Relaxed structures: Pa-3 PtAs2(100) on Fm-3m PbS(100)

1 cell of PtAs2(100) on 2 of PbS(100), with [001] along [001]; the film is strained by −0.9% and −0.9% in the plane and +0.6% along its normal. The learned potential PET-MAD placed the film on the substrate, for up to three pairs of terminations. DFT then relaxed up to 6 Å on each side of the interface, with the rest of the substrate held and the rest of the film rigid, and the same atoms of each slab alone.

The interface (32 As, 16 Pb, 16 Pt and 16 S atoms), relaxed in r2SCAN+rVV10:
80
Lattice="4.2033 4.2033 0 -4.2033 4.2033 0 0 0 60.48" pbc="T T F"
Pb -2.097 2.104 7.526
Pb -2.097 6.307 7.526
S 0.006 0.008 7.573
S 0.006 4.211 7.573
S -2.096 2.099 10.304
Pb -4.201 4.201 10.348
Pb 0.003 4.201 10.348
S -2.096 6.302 10.304
S 0 0 13.457
Pb -2.102 2.102 13.457
Pb 2.102 2.102 13.457
S 0 4.203 13.457
Pb 0 0 16.429
S -2.102 2.102 16.429
S 2.102 2.102 16.429
Pb 0 4.203 16.429
S 0 0 19.401
Pb -2.102 2.102 19.401
Pb 2.102 2.102 19.401
S 0 4.203 19.401
Pb 0 0 22.373
S -2.102 2.102 22.373
S 2.102 2.102 22.373
Pb 0 4.203 22.373
S -0.019 0.062 25.2
S -0.025 4.285 25.186
Pb -2.091 6.217 25.214
Pb 2.083 6.239 25.227
Pb -0.088 2.261 28.367
S -2.358 4.306 28.447
Pb -0.461 6.813 28.37
S 1.618 4.578 28.451
As -1.603 4.319 30.596
As 1.612 5.316 30.604
Pt -0.518 2.209 31.169
Pt -0.505 6.397 31.168
As 1.59 3.269 31.858
As -3.648 4.301 31.854
As -1.533 2.168 33.522
As -0.546 5.381 33.521
Pt -2.663 4.263 34.203
Pt 1.55 4.254 34.204
As 0.418 2.16 34.909
As -0.554 7.334 34.906
As -1.689 4.26 36.495
As 1.541 5.228 36.496
Pt -0.557 2.153 37.206
Pt -0.558 6.356 37.205
As 1.548 3.284 37.913
As -3.631 4.248 37.914
As -1.53 2.148 39.51
As -0.557 5.383 39.512
Pt -2.661 4.255 40.222
Pt 1.541 4.254 40.22
As 0.411 2.16 40.931
As -0.564 7.328 40.929
As -1.689 4.26 42.528
As 1.541 5.228 42.529
Pt -0.557 2.153 43.239
Pt -0.558 6.356 43.238
As 1.548 3.284 43.946
As -3.631 4.248 43.947
As -1.53 2.148 45.543
As -0.557 5.383 45.545
Pt -2.661 4.255 46.255
Pt 1.541 4.254 46.253
As 0.411 2.16 46.964
As -0.564 7.328 46.961
As -1.679 4.252 48.565
As 1.536 5.242 48.563
Pt -0.573 2.152 49.266
Pt -0.566 6.347 49.266
As 1.531 3.273 49.933
As -3.65 4.248 49.932
As -1.52 2.173 51.668
As -0.545 5.405 51.667
Pt 1.582 4.223 52.148
Pt -2.698 4.305 52.147
As 0.528 2.186 52.955
As -0.532 7.45 52.957

The strained slab of Pa-3 PtAs2(100) alone (32 As and 16 Pt atoms), relaxed in r2SCAN+rVV10:
48
Lattice="4.2033 4.2033 0 -4.2033 4.2033 0 0 0 35.84" pbc="T T F"
As -1.475 4.409 6.68
As 1.68 5.457 6.68
Pt -0.501 2.299 7.536
Pt -0.43 6.431 7.535
As 1.639 3.414 8.001
As -3.519 4.368 8.001
As -1.55 2.156 9.692
As -0.573 5.382 9.691
Pt -2.667 4.279 10.376
Pt 1.549 4.265 10.376
As 0.418 2.17 11.085
As -0.559 7.35 11.084
As -1.689 4.275 12.686
As 1.542 5.243 12.687
Pt -0.556 2.168 13.397
Pt -0.558 6.371 13.396
As 1.548 3.299 14.104
As -3.63 4.263 14.105
As -1.53 2.164 15.701
As -0.557 5.399 15.703
Pt -2.661 4.27 16.413
Pt 1.541 4.27 16.411
As 0.411 2.175 17.122
As -0.563 7.343 17.119
As -1.689 4.275 18.719
As 1.542 5.243 18.72
Pt -0.556 2.168 19.43
Pt -0.558 6.371 19.429
As 1.548 3.299 20.137
As -3.63 4.263 20.138
As -1.53 2.164 21.734
As -0.557 5.399 21.736
Pt -2.661 4.27 22.446
Pt 1.541 4.27 22.444
As 0.411 2.175 23.155
As -0.563 7.343 23.152
As -1.679 4.268 24.756
As 1.536 5.258 24.754
Pt -0.573 2.168 25.457
Pt -0.566 6.362 25.457
As 1.532 3.289 26.124
As -3.649 4.263 26.124
As -1.519 2.188 27.859
As -0.545 5.42 27.858
Pt 1.583 4.239 28.339
Pt -2.697 4.32 28.338
As 0.529 2.202 29.146
As -0.531 7.466 29.148
